Relaxed surfaces of TaNb3Te8 (P-6m2)

Miller indices refer to the conventional cell with roughly a = 3.7 Å, c = 27.9 Å. A slab's termination, or an adsorbate's site, needn't be the most stable one. Unless it was free, the lattice is the bulk crystal's, which may come from another functional.

A (0001) slab (3 Nb, 1 Ta and 8 Te atoms), relaxed in RPBE with the first 8 atoms held:
12
Lattice="3.7033 0 0 -1.8517 3.2072 0 0 0 39.3291" pbc="T T F"
Te 0 2.138 11.12
Te 1.852 1.069 14.475
Nb 0 2.138 16.319
Te 1.852 1.069 18.142
Te 0 0 21.345
Nb 0 2.138 23.177
Te 0 0 25.009
Te 1.852 1.069 28.212
Te 0 2.138 7.422
Ta 0 0 9.282
Nb 0 2.138 30.045
Te 1.852 1.069 31.921

A (0001) slab (3 Nb, 1 Ta and 8 Te atoms), relaxed in RPBE with the first 6 atoms held:
12
Lattice="3.7033 0 0 -1.8517 3.2072 0 0 0 39.3291" pbc="T T F"
Te 0 2.138 6.172
Ta 0 0 8.032
Te 0 2.138 9.87
Te 1.852 1.069 13.225
Nb 0 2.138 15.069
Te 1.852 1.069 16.892
Te 0 0 22.116
Nb 0 2.138 23.969
Te 0 0 25.824
Te 1.852 1.069 31.164
Nb 0 2.138 33.018
Te 1.852 1.069 34.872

A (0001) slab with H added as an adsorbate (1 H, 9 Nb, 3 Ta and 24 Te atoms), relaxed in RPBE with the first 18 atoms held:
37
Lattice="0 6.4143 0 -5.555 3.2072 0 0 0 39.3291" pbc="T T F"
Te -3.703 2.138 6.172
Te 0 2.138 6.172
Te -1.852 5.345 6.172
Ta 0 0 8.032
Ta -1.852 3.207 8.032
Ta -3.703 6.414 8.032
Te -3.703 2.138 9.87
Te 0 2.138 9.87
Te -1.852 5.345 9.87
Te -1.852 1.069 13.225
Te -3.703 4.276 13.225
Te 0 4.276 13.225
Nb -3.703 2.138 15.069
Nb 0 2.138 15.069
Nb -1.852 5.345 15.069
Te -1.852 1.069 16.892
Te -3.703 4.276 16.892
Te 0 4.276 16.892
Te 0 0 22.121
Te -1.852 3.207 22.121
Te -3.703 6.414 22.121
Nb -3.703 2.138 23.974
Nb 0 2.138 23.974
Nb -1.852 5.345 23.974
Te 0 0 25.828
Te -1.852 3.207 25.828
Te -3.703 6.414 25.828
Te -3.703 4.146 31.153
Te -5.538 7.384 31.151
Te -1.869 7.384 31.151
Nb -5.553 5.237 32.985
Nb -1.854 5.237 32.985
Nb -3.703 8.436 33.08
Te -0.101 4.107 34.873
Te -3.703 4.269 34.871
Te -1.751 7.315 34.873
H -3.703 8.402 34.884

A (0001) slab with H added as an adsorbate (1 H, 9 Nb, 3 Ta and 24 Te atoms), relaxed in RPBE with the first 18 atoms held:
37
Lattice="0 6.4143 0 -5.555 3.2072 0 0 0 39.3291" pbc="T T F"
Te -1.852 1.069 6.158
Te -3.703 4.276 6.158
Te 0 4.276 6.158
Nb -3.703 2.138 8.034
Nb 0 2.138 8.034
Nb -1.852 5.345 8.034
Te -1.852 1.069 9.867
Te -3.703 4.276 9.867
Te 0 4.276 9.867
Te 0 0 13.07
Te -1.852 3.207 13.07
Te -3.703 6.414 13.07
Nb -3.703 2.138 14.902
Nb 0 2.138 14.902
Nb -1.852 5.345 14.902
Te 0 0 16.734
Te -1.852 3.207 16.734
Te -3.703 6.414 16.734
Te -3.719 4.272 22.378
Te -0.016 4.272 22.378
Te -1.868 7.48 22.378
Nb -0.016 2.135 24.232
Nb -1.868 5.342 24.232
Nb -3.719 8.548 24.232
Te -3.719 4.272 26.086
Te -0.016 4.272 26.086
Te -1.868 7.48 26.086
Te -0.002 2.114 31.748
Te -1.832 5.355 31.749
Te -3.724 8.561 31.747
Ta -1.855 3.206 33.57
Ta -3.703 6.411 33.57
Ta -5.552 3.209 33.665
Te -0.001 2.255 35.449
Te -1.947 5.289 35.449
H -5.54 3.22 35.463
Te -3.604 8.493 35.45

A (0001) slab with H added as an adsorbate (1 H, 9 Nb, 3 Ta and 24 Te atoms), relaxed in RPBE with the first 18 atoms held:
37
Lattice="0 6.4143 0 -5.555 3.2072 0 0 0 39.3291" pbc="T T F"
Te -3.703 2.138 6.172
Te 0 2.138 6.172
Te -1.852 5.345 6.172
Ta 0 0 8.032
Ta -1.852 3.207 8.032
Ta -3.703 6.414 8.032
Te -3.703 2.138 9.87
Te 0 2.138 9.87
Te -1.852 5.345 9.87
Te -1.852 1.069 13.225
Te -3.703 4.276 13.225
Te 0 4.276 13.225
Nb -3.703 2.138 15.069
Nb 0 2.138 15.069
Nb -1.852 5.345 15.069
Te -1.852 1.069 16.892
Te -3.703 4.276 16.892
Te 0 4.276 16.892
Te -2.048 3.312 22.49
Te -3.905 6.52 22.49
Te -0.199 6.516 22.49
Nb -0.199 2.241 24.344
Nb -2.052 5.45 24.344
Nb -3.901 8.657 24.344
Te -2.048 3.313 26.198
Te -3.905 6.519 26.198
Te -0.199 6.516 26.198
Te -0.296 4.435 31.657
Te -2.146 7.64 31.657
Te -3.998 4.434 31.842
Nb -0.417 2.367 33.555
Nb -2.025 5.573 33.556
Nb -3.998 8.569 33.555
Te -3.999 4.434 35.163
Te -0.294 4.433 35.468
Te -2.146 7.642 35.468
H -3.998 4.434 36.863

A (0001) slab with H added as an adsorbate (1 H, 9 Nb, 3 Ta and 24 Te atoms), relaxed in RPBE with the first 18 atoms held:
37
Lattice="0 6.4143 0 -5.555 3.2072 0 0 0 39.3291" pbc="T T F"
Te -3.703 2.138 6.172
Te 0 2.138 6.172
Te -1.852 5.345 6.172
Ta 0 0 8.032
Ta -1.852 3.207 8.032
Ta -3.703 6.414 8.032
Te -3.703 2.138 9.87
Te 0 2.138 9.87
Te -1.852 5.345 9.87
Te -1.852 1.069 13.225
Te -3.703 4.276 13.225
Te 0 4.276 13.225
Nb -3.703 2.138 15.069
Nb 0 2.138 15.069
Nb -1.852 5.345 15.069
Te -1.852 1.069 16.892
Te -3.703 4.276 16.892
Te 0 4.276 16.892
Te 0 0 22.119
Te -1.852 3.207 22.119
Te -3.703 6.414 22.119
Nb -3.703 2.138 23.972
Nb 0 2.138 23.972
Nb -1.852 5.345 23.972
Te 0 0 25.826
Te -1.852 3.207 25.825
Te -3.703 6.414 25.825
Te -1.915 1.106 31.148
Te 0 4.203 31.148
Te -3.64 4.313 31.148
H 0 0 33.019
Nb 0 2.026 33.02
Nb -3.8 2.194 33.02
Nb -1.755 5.401 33.02
Te -1.915 1.106 34.893
Te 0 4.203 34.893
Te -3.64 4.313 34.893

A (0001) slab (9 Nb, 3 Ta and 24 Te atoms), relaxed in RPBE with the first 18 atoms held:
36
Lattice="0 6.4143 0 -5.555 3.2072 0 0 0 39.3291" pbc="T T F"
Te -3.703 2.138 6.172
Te 0 2.138 6.172
Te -1.852 5.345 6.172
Ta 0 0 8.032
Ta -1.852 3.207 8.032
Ta -3.703 6.414 8.032
Te -3.703 2.138 9.87
Te 0 2.138 9.87
Te -1.852 5.345 9.87
Te -1.852 1.069 13.225
Te -3.703 4.276 13.225
Te 0 4.276 13.225
Nb -3.703 2.138 15.069
Nb 0 2.138 15.069
Nb -1.852 5.345 15.069
Te -1.852 1.069 16.892
Te -3.703 4.276 16.892
Te 0 4.276 16.892
Te -5.554 3.207 22.12
Te -1.851 3.207 22.12
Te -3.702 6.414 22.12
Nb -3.702 2.138 23.973
Nb -5.554 5.345 23.973
Nb -1.851 5.345 23.973
Te -5.554 3.207 25.827
Te -1.851 3.207 25.827
Te -3.702 6.414 25.827
Te -3.676 4.158 31.171
Te -5.527 7.365 31.171
Te -1.824 7.365 31.171
Nb -5.527 5.227 33.024
Nb -1.824 5.227 33.024
Nb -3.676 8.434 33.024
Te -3.676 4.157 34.878
Te -5.526 7.365 34.878
Te -1.825 7.365 34.878

A (0001) slab with H added as an adsorbate (1 H, 9 Nb, 3 Ta and 24 Te atoms), relaxed in RPBE with the first 30 atoms held:
37
Lattice="0 6.4143 0 -5.555 3.2072 0 0 0 39.3291" pbc="T T F"
Te -3.703 2.138 6.172
Te 0 2.138 6.172
Te -1.852 5.345 6.172
Ta 0 0 8.032
Ta -1.852 3.207 8.032
Ta -3.703 6.414 8.032
Te -3.703 2.138 9.87
Te 0 2.138 9.87
Te -1.852 5.345 9.87
Te -1.852 1.069 13.225
Te -3.703 4.276 13.225
Te 0 4.276 13.225
Nb -3.703 2.138 15.069
Nb 0 2.138 15.069
Nb -1.852 5.345 15.069
Te -1.852 1.069 16.892
Te -3.703 4.276 16.892
Te 0 4.276 16.892
Te 0 0 20.095
Te -1.852 3.207 20.095
Te -3.703 6.414 20.095
Nb -3.703 2.138 21.927
Nb 0 2.138 21.927
Nb -1.852 5.345 21.927
Te 0 0 23.759
Te -1.852 3.207 23.759
Te -3.703 6.414 23.759
Te -1.852 1.069 26.962
Te -3.703 4.276 26.962
Te 0 4.276 26.962
Nb -5.554 5.345 28.785
Nb -1.852 5.345 28.785
Nb -3.703 8.551 28.851
Te -1.757 1.014 30.674
Te -0.094 4.222 30.674
Te -3.703 4.38 30.673
H -3.703 8.526 30.671

A (0001) slab with H added as an adsorbate (1 H, 9 Nb, 3 Ta and 24 Te atoms), relaxed in RPBE with the first 30 atoms held:
37
Lattice="0 6.4143 0 -5.555 3.2072 0 0 0 39.3291" pbc="T T F"
Te -1.852 1.069 6.158
Te -3.703 4.276 6.158
Te 0 4.276 6.158
Nb -3.703 2.138 8.034
Nb 0 2.138 8.034
Nb -1.852 5.345 8.034
Te -1.852 1.069 9.867
Te -3.703 4.276 9.867
Te 0 4.276 9.867
Te 0 0 13.07
Te -1.852 3.207 13.07
Te -3.703 6.414 13.07
Nb -3.703 2.138 14.902
Nb 0 2.138 14.902
Nb -1.852 5.345 14.902
Te 0 0 16.734
Te -1.852 3.207 16.734
Te -3.703 6.414 16.734
Te -1.852 1.069 19.937
Te -3.703 4.276 19.937
Te 0 4.276 19.937
Nb -3.703 2.138 21.76
Nb 0 2.138 21.76
Nb -1.852 5.345 21.76
Te -1.852 1.069 23.604
Te -3.703 4.276 23.604
Te 0 4.276 23.604
Te -3.703 2.138 26.959
Te 0 2.138 26.959
Te -1.852 5.345 26.959
Ta -5.55 3.21 28.846
Ta -1.852 3.209 28.783
Ta -3.702 6.413 28.783
Te -3.604 2.083 30.662
H -5.518 3.228 30.658
Te -1.936 5.297 30.659
Te -5.553 5.459 30.662

A (0001) slab with H added as an adsorbate (1 H, 9 Nb, 3 Ta and 24 Te atoms), relaxed in RPBE with the first 30 atoms held:
37
Lattice="0 6.4143 0 -5.555 3.2072 0 0 0 39.3291" pbc="T T F"
Te -3.703 2.138 6.172
Te 0 2.138 6.172
Te -1.852 5.345 6.172
Ta 0 0 8.032
Ta -1.852 3.207 8.032
Ta -3.703 6.414 8.032
Te -3.703 2.138 9.87
Te 0 2.138 9.87
Te -1.852 5.345 9.87
Te -1.852 1.069 13.225
Te -3.703 4.276 13.225
Te 0 4.276 13.225
Nb -3.703 2.138 15.069
Nb 0 2.138 15.069
Nb -1.852 5.345 15.069
Te -1.852 1.069 16.892
Te -3.703 4.276 16.892
Te 0 4.276 16.892
Te 0 0 20.095
Te -1.852 3.207 20.095
Te -3.703 6.414 20.095
Nb -3.703 2.138 21.927
Nb 0 2.138 21.927
Nb -1.852 5.345 21.927
Te 0 0 23.759
Te -1.852 3.207 23.759
Te -3.703 6.414 23.759
Te -1.852 1.069 26.962
Te -3.703 4.276 26.962
Te 0 4.276 26.962
Nb 0 2.046 28.829
Nb -3.783 2.184 28.829
Nb -1.772 5.391 28.829
H 0 0 28.874
Te -1.905 1.1 30.714
Te 0 4.215 30.714
Te -3.65 4.307 30.714

A (0001) slab with OH added as an adsorbate (1 H, 9 Nb, 1 O, 3 Ta and 24 Te atoms), relaxed in RPBE with the first 30 atoms held:
38
Lattice="0 6.4143 0 -5.555 3.2072 0 0 0 39.3291" pbc="T T F"
Te -3.703 2.138 6.172
Te 0 2.138 6.172
Te -1.852 5.345 6.172
Ta 0 0 8.032
Ta -1.852 3.207 8.032
Ta -3.703 6.414 8.032
Te -3.703 2.138 9.87
Te 0 2.138 9.87
Te -1.852 5.345 9.87
Te -1.852 1.069 13.225
Te -3.703 4.276 13.225
Te 0 4.276 13.225
Nb -3.703 2.138 15.069
Nb 0 2.138 15.069
Nb -1.852 5.345 15.069
Te -1.852 1.069 16.892
Te -3.703 4.276 16.892
Te 0 4.276 16.892
Te 0 0 20.095
Te -1.852 3.207 20.095
Te -3.703 6.414 20.095
Nb -3.703 2.138 21.927
Nb 0 2.138 21.927
Nb -1.852 5.345 21.927
Te 0 0 23.759
Te -1.852 3.207 23.759
Te -3.703 6.414 23.759
Te -1.852 1.069 26.962
Te -3.703 4.276 26.962
Te 0 4.276 26.962
Nb -0.103 2.201 28.804
Nb -1.75 5.402 28.8
Nb -3.706 8.436 28.798
Te -3.712 4.279 30.363
Te -0.001 4.278 30.726
Te -1.854 7.483 30.721
O -3.825 4.334 32.394
H -3.112 3.76 32.734

A (0001) slab with OH added as an adsorbate (1 H, 9 Nb, 1 O, 3 Ta and 24 Te atoms), relaxed in RPBE with the first 30 atoms held:
38
Lattice="0 6.4143 0 -5.555 3.2072 0 0 0 39.3291" pbc="T T F"
Te -1.852 1.069 6.158
Te -3.703 4.276 6.158
Te 0 4.276 6.158
Nb -3.703 2.138 8.034
Nb 0 2.138 8.034
Nb -1.852 5.345 8.034
Te -1.852 1.069 9.867
Te -3.703 4.276 9.867
Te 0 4.276 9.867
Te 0 0 13.07
Te -1.852 3.207 13.07
Te -3.703 6.414 13.07
Nb -3.703 2.138 14.902
Nb 0 2.138 14.902
Nb -1.852 5.345 14.902
Te 0 0 16.734
Te -1.852 3.207 16.734
Te -3.703 6.414 16.734
Te -1.852 1.069 19.937
Te -3.703 4.276 19.937
Te 0 4.276 19.937
Nb -3.703 2.138 21.76
Nb 0 2.138 21.76
Nb -1.852 5.345 21.76
Te -1.852 1.069 23.604
Te -3.703 4.276 23.604
Te 0 4.276 23.604
Te -3.703 2.138 26.959
Te 0 2.138 26.959
Te -1.852 5.345 26.959
Ta -1.965 3.274 28.803
Ta 0 6.287 28.798
Ta -3.593 6.477 28.799
Te -0.01 2.14 30.344
Te -1.853 5.346 30.721
Te -3.704 8.552 30.72
O -0.139 2.205 32.377
H -5.041 4.775 32.725
